Relaxed structures from a DFT study of F on O's site in amorphous In-Zn oxide (In:Zn = 2:1)

They can include metastable forms and reference structures, such as a clean host or a free molecule. Learned potentials proposed many of the starting structures, and made any amorphous part.

A periodic cell (FIn48O95Zn24, charge +1), relaxed in r2SCAN:
168
Lattice="13.0532 0 0 0 13.0532 0 0 0 13.0532" pbc="T T T"
O 9.853 8.876 0.212
Zn 4.394 4.611 0.33
O 0.146 7.882 0.303
In 0.947 12.12 0.339
O 5.223 6.322 0.531
Zn 10.238 10.799 0.458
O 4.722 11.472 0.549
O 6.989 3.539 0.599
In 11.082 0.695 0.733
O 5.196 1.011 0.695
Zn 6.543 10.59 0.736
O 9.24 12.774 0.824
O 12.564 5.028 0.944
Zn 3.437 7.23 0.906
O 11.993 11.806 0.864
O 2.63 5.486 1.032
In 7.354 5.551 0.991
O 2.383 0.551 1.076
O 9.475 4.703 1.205
O 12.809 1.644 1.264
O 3.353 9.014 1.462
O 7.908 7.479 1.607
O 3.993 3.217 1.734
Zn 5.84 2.509 1.837
In 0 6.964 2.123
In 4.15 12.883 2.073
Zn 7.934 0.017 2.185
Zn 8.588 3.162 2.174
In 12.462 3.42 2.248
Zn 9.68 8.388 2.259
F 10.397 2.059 2.35
O 7.092 11.238 2.401
O 1.206 11.533 2.399
O 10.257 10.357 2.486
In 1.002 0.755 2.784
O 7.36 1.768 2.821
O 11.058 7.127 2.753
In 12.275 10.753 2.817
Zn 10.174 5.471 2.903
In 2.705 4.381 2.959
O 6.433 5.453 3.018
O 0.458 8.897 3.008
In 2.501 9.919 3.08
In 6.681 7.548 3.316
O 1.122 2.937 3.389
O 1.202 5.832 3.428
O 3.977 11.471 3.546
O 12.279 13.007 3.744
O 8.942 4.231 3.84
O 11.589 4.35 3.807
O 8.414 8.756 3.866
Zn 5.676 10.597 3.907
In 8.752 10.846 3.931
O 9.012 12.942 3.937
O 2.539 0.823 4.109
Zn 10.665 0.793 4.327
O 5.277 8.727 4.291
O 5.291 0.892 4.503
O 3.522 3.984 4.927
In 7.255 4.822 4.877
O 12.135 10.338 4.93
In 7.316 0.739 4.976
O 6.931 11.507 5.013
In 0 5.246 5.058
In 0.405 8.683 5.136
O 2.321 9.467 5.071
Zn 10.188 3.693 5.283
In 1.819 2.326 5.444
Zn 4.826 2.577 5.393
O 7.044 6.845 5.379
Zn 12.872 12.155 5.387
In 3.705 12.766 5.421
O 10.112 1.832 5.818
O 6.683 3.038 5.936
In 8.646 8.179 5.851
O 0.53 6.926 6.093
O 9.24 10.353 6.058
In 5.324 7.947 6.305
O 1.528 12.148 6.278
O 1.212 4.115 6.4
O 11.572 4.585 6.403
O 0.167 1.642 6.607
O 3.476 1.595 6.614
O 8.8 4.857 6.572
O 10.483 7.793 6.583
O 4.485 11.317 6.636
In 3.007 5.076 6.846
In 11.188 10.043 6.827
In 7.404 11.001 6.932
O 7.949 0.103 6.967
In 2.421 10.286 7.006
O 11.591 12.271 6.995
O 4.861 6.019 7.147
O 7.1 8.851 7.223
O 0.319 9.433 7.327
In 10.074 0.608 7.541
In 10.423 5.901 7.576
O 3.896 8.834 7.565
In 12.569 3.28 7.724
In 7.775 3.547 7.74
In 0.459 0.017 7.908
Zn 0.64 7.422 8.017
O 2.2 6.245 8.432
O 3.596 3.797 8.609
In 3.567 1.738 8.72
O 8.827 2.054 8.699
In 4.678 11.593 8.7
O 11.996 6.794 8.84
O 10.893 9.839 8.849
O 2.634 11.531 8.759
O 5.251 0.585 8.856
O 10.913 4.215 8.941
Zn 5.205 5.05 8.856
Zn 7.536 7.951 8.939
O 6.805 11.32 8.925
In 7.339 0.474 9.018
O 9.021 6.689 9.107
O 11.736 1.402 9.202
O 1.651 1.143 9.336
In 3.542 7.766 9.279
O 0.617 3.844 9.433
O 6.657 3.997 9.399
Zn 13.003 9.823 9.352
O 9.346 12.632 9.441
O 0.042 11.759 9.546
O 1.641 8.668 9.622
O 5.782 8.196 9.849
In 10.566 8.034 9.887
Zn 9.513 10.745 9.863
In 2.443 4.801 10.122
In 10.23 2.716 10.28
In 12.261 5.297 10.311
O 4.246 5.987 10.314
O 8.528 9.13 10.306
In 1.977 12.336 10.542
In 11.568 12.72 10.589
In 6.607 10.029 10.708
Zn 8.832 5.667 10.789
O 4.693 10.992 10.806
In 0.412 2.271 10.873
O 12.23 8.818 10.973
O 7.051 1.077 11.119
O 3.536 0.591 11.29
O 8.803 3.824 11.304
O 1.036 5.967 11.264
In 6.792 3.208 11.49
O 10.72 6.34 11.536
O 11.828 3.579 11.58
In 1.157 8.109 11.562
O 10.266 11.401 11.603
O 0.299 0.327 11.733
In 5.482 7.12 11.675
O 10.429 1.144 11.787
In 8.713 12.928 11.829
O 1.914 3.339 11.937
O 4.735 3.439 11.867
O 3.36 8.054 11.902
In 5.364 12.822 11.943
O 7.514 6.445 11.986
O 1.851 10.831 12.068
O 7.15 11.587 12.101
Zn 11.425 8.019 12.631
O 6.286 9.036 12.604
In 3.722 9.984 12.599
In 3.38 2.049 12.849
Zn 8.133 8.192 12.771
Zn 10.799 4.744 12.878
Zn 1.138 4.919 12.937

A periodic cell (FIn48O95Zn24, charge +1), relaxed in HSE06:
168
Lattice="13.0532 0 0 0 13.0532 0 0 0 13.0532" pbc="T T T"
O 9.872 8.876 0.204
Zn 4.407 4.618 0.344
O 0.16 7.841 0.286
In 0.925 12.154 0.337
O 5.235 6.331 0.515
Zn 10.248 10.8 0.451
O 4.735 11.447 0.503
O 6.998 3.546 0.612
In 11.063 0.697 0.727
O 5.179 0.985 0.681
Zn 6.555 10.59 0.707
O 9.237 12.756 0.79
O 12.576 4.999 0.936
Zn 3.46 7.252 0.909
O 11.989 11.825 0.871
In 7.36 5.556 0.993
O 2.366 0.565 1.078
O 2.646 5.497 1.056
O 9.47 4.693 1.202
O 12.781 1.624 1.308
O 3.345 9.046 1.473
O 7.92 7.477 1.61
O 3.993 3.215 1.728
Zn 5.842 2.48 1.815
In 4.114 12.816 1.976
In 0.004 6.976 2.121
Zn 8.568 3.152 2.196
Zn 9.707 8.373 2.249
Zn 7.954 13.044 2.17
F 10.353 2.02 2.337
In 12.504 3.423 2.252
O 7.097 11.207 2.396
O 1.196 11.548 2.386
O 10.271 10.349 2.494
O 11.073 7.097 2.74
In 0.996 0.746 2.801
O 7.344 1.723 2.82
In 12.27 10.778 2.832
Zn 10.194 5.431 2.892
In 2.712 4.377 2.96
O 6.473 5.471 3.027
O 0.445 8.916 3.002
In 2.48 9.946 3.067
In 6.715 7.543 3.326
O 1.149 2.93 3.379
O 1.18 5.813 3.404
O 3.982 11.508 3.52
O 11.602 4.312 3.807
O 12.283 12.987 3.765
O 8.943 4.216 3.859
O 8.445 8.73 3.877
Zn 5.664 10.589 3.885
In 8.75 10.808 3.922
O 9.007 12.895 3.937
O 2.477 0.812 4.173
Zn 10.651 0.768 4.333
O 5.308 8.712 4.287
O 5.314 0.923 4.616
O 3.521 4.013 4.924
In 7.277 4.839 4.889
O 12.13 10.336 4.944
In 7.306 0.63 4.964
In 13.045 5.256 5.04
O 6.929 11.458 5.026
In 0.413 8.712 5.126
O 2.296 9.536 5.054
Zn 10.189 3.676 5.302
O 7.058 6.849 5.394
Zn 12.867 12.147 5.418
In 3.712 12.806 5.422
In 1.8 2.337 5.458
Zn 4.838 2.618 5.458
O 10.132 1.813 5.828
In 8.652 8.177 5.861
O 6.625 3.189 6.022
O 0.483 6.95 6.046
O 9.248 10.342 6.055
In 5.339 7.951 6.296
O 1.215 4.139 6.376
O 11.579 4.608 6.395
O 1.488 12.169 6.353
O 3.451 1.631 6.624
O 0.163 1.678 6.642
O 8.823 4.859 6.595
O 10.464 7.8 6.62
O 4.423 11.356 6.64
In 3.021 5.071 6.83
In 11.19 10.044 6.835
In 7.438 10.987 6.942
O 7.949 0.089 6.96
In 2.417 10.32 7.005
O 11.56 12.273 7.013
O 4.832 6.062 7.176
O 7.108 8.848 7.218
O 0.331 9.425 7.335
O 3.886 8.836 7.513
In 10.059 0.62 7.558
In 10.426 5.899 7.576
In 12.58 3.324 7.71
In 7.77 3.592 7.773
In 0.4 0.049 7.935
Zn 0.624 7.413 7.978
O 2.186 6.237 8.39
O 3.59 3.802 8.612
In 3.55 1.748 8.709
O 8.797 2.06 8.69
In 4.671 11.61 8.696
O 12.001 6.763 8.836
O 10.906 9.836 8.847
O 2.651 11.47 8.809
O 5.233 0.599 8.859
O 10.928 4.19 8.929
Zn 5.192 5.058 8.874
Zn 7.546 7.958 8.945
O 6.772 11.319 8.895
In 7.319 0.476 9.004
O 9.042 6.696 9.118
O 11.689 1.35 9.192
In 3.547 7.751 9.203
O 1.653 1.141 9.343
O 0.616 3.834 9.43
O 6.674 4.057 9.429
Zn 13.04 9.826 9.357
O 9.278 12.633 9.457
O 1.673 8.638 9.64
O 0.049 11.769 9.564
O 5.775 8.193 9.844
In 10.588 8.028 9.854
Zn 9.537 10.748 9.866
In 2.423 4.824 10.086
In 10.23 2.702 10.268
In 12.246 5.278 10.31
O 4.208 6.018 10.307
O 8.521 9.149 10.285
In 1.985 12.351 10.537
In 11.591 12.734 10.613
In 6.603 10.029 10.694
Zn 8.832 5.664 10.799
O 4.708 10.994 10.803
In 0.436 2.289 10.888
O 12.247 8.78 10.949
O 7.047 1.08 11.11
O 3.539 0.586 11.307
O 8.812 3.808 11.287
O 1.025 5.936 11.25
In 6.808 3.207 11.499
O 10.73 6.32 11.531
In 1.166 8.053 11.547
O 11.832 3.557 11.559
O 10.295 11.415 11.587
O 0.297 0.357 11.734
In 5.477 7.133 11.667
O 10.422 1.144 11.789
In 8.719 12.923 11.793
O 1.935 3.338 11.936
O 4.766 3.435 11.889
In 5.372 12.819 11.913
O 7.507 6.436 11.988
O 3.348 8.052 11.958
O 1.859 10.893 12.084
O 7.155 11.595 12.073
Zn 11.435 8.001 12.608
O 6.316 9.03 12.579
In 3.69 9.989 12.581
In 3.4 2.057 12.841
Zn 8.144 8.179 12.771
Zn 10.809 4.734 12.883
Zn 1.168 4.925 12.944
